Relaxed crystal structures

AgHg2AsO4 (Pbam), relaxed in r2SCAN:
{"group": "Pbam", "cell": {"a": 8.779, "b": 9.62, "c": 6.299}, "sites": [["Ag", "4g", 0.0297, 0.1445, 0], ["Hg", "8i", 0.2414, 0.9688, 0.2099], ["As", "4h", 0.0366, 0.7124, 0.5], ["O", "4h", 0.1191, 0.8718, 0.5], ["O", "4h", 0.1723, 0.5846, 0.5], ["O", "8i", 0.0617, 0.303, 0.2706]]}

Hg3As2O6 (P312), relaxed in r2SCAN:
{"group": "P312", "cell": {"a": 4.892, "c": 7.889}, "sites": [["Hg", "2g", 0, 0, 0.1692], ["Hg", "1c", "1/3", "2/3", 0], ["As", "1d", "1/3", "2/3", 0.5], ["As", "1f", "2/3", "1/3", 0.5], ["O", "6l", 0.3782, 0.0002, 0.37]]}

Hg3As2O6 (P-31m), relaxed in r2SCAN:
{"group": "P-31m", "cell": {"a": 4.863, "c": 10.362}, "sites": [["Hg", "1a", 0, 0, 0], ["Hg", "2e", 0, 0, 0.2516], ["As", "2d", "1/3", "2/3", 0.5], ["O", "6k", 0.3787, 0, 0.401]]}

Hg7As6O18 (R32), relaxed in r2SCAN:
{"group": "R32", "cell": {"a": 8.431, "c": 23.248}, "sites": [["Hg", "3a", 0, 0, 0], ["Hg", "18f", 0.3499, -0.0078, 0.0552], ["As", "3b", 0, 0, 0.5], ["As", "6c", 0, 0, 0.1647], ["As", "9e", 0.6642, 0, 0.5], ["O", "18f", 0.5859, 0.1269, 0.1235], ["O", "18f", 0.2092, 0.1254, 0.122], ["O", "18f", 0.2065, 0.7466, 0.1224]]}

Ag3HgAsO4 (P1), relaxed in r2SCAN:
{"group": "P1", "cell": {"a": 5.873, "b": 6.059, "c": 4.562, "alpha": 68.01, "beta": 67.52, "gamma": 81.32}, "sites": [["Ag", "1a", 0.31, 0.3796, 0.5443], ["Ag", "1a", 0.8289, 0.2028, 0.8773], ["Ag", "1a", 0.9831, 0.5208, 0.0865], ["Hg", "1a", 0.163, 0.069, 0.207], ["As", "1a", 0.5765, 0.7802, 0.6995], ["O", "1a", 0.329, 0.7148, 0.07], ["O", "1a", 0.502, 0.0205, 0.4068], ["O", "1a", 0.6456, 0.5384, 0.5772], ["O", "1a", 0.8256, 0.8494, 0.7526]]}

Hg2O (C2/c), relaxed in r2SCAN:
{"group": "I2/a", "cell": {"a": 11.911, "b": 3.494, "c": 6.61, "beta": 116.65}, "sites": [["Hg", "8f", 0.1044, 0.1315, 0.0146], ["O", "4e", 0.25, 0.4409, 0]]}

Hg2O (P21/c), relaxed in r2SCAN:
{"group": "P2_1/c", "cell": {"a": 6.562, "b": 3.512, "c": 11.85, "beta": 116.4}, "sites": [["Hg", "4e", 0.2302, 0.2149, 0.1344], ["Hg", "4e", 0.2609, 0.0271, 0.8455], ["O", "4e", 0.2448, 0.6861, 0.5051]]}
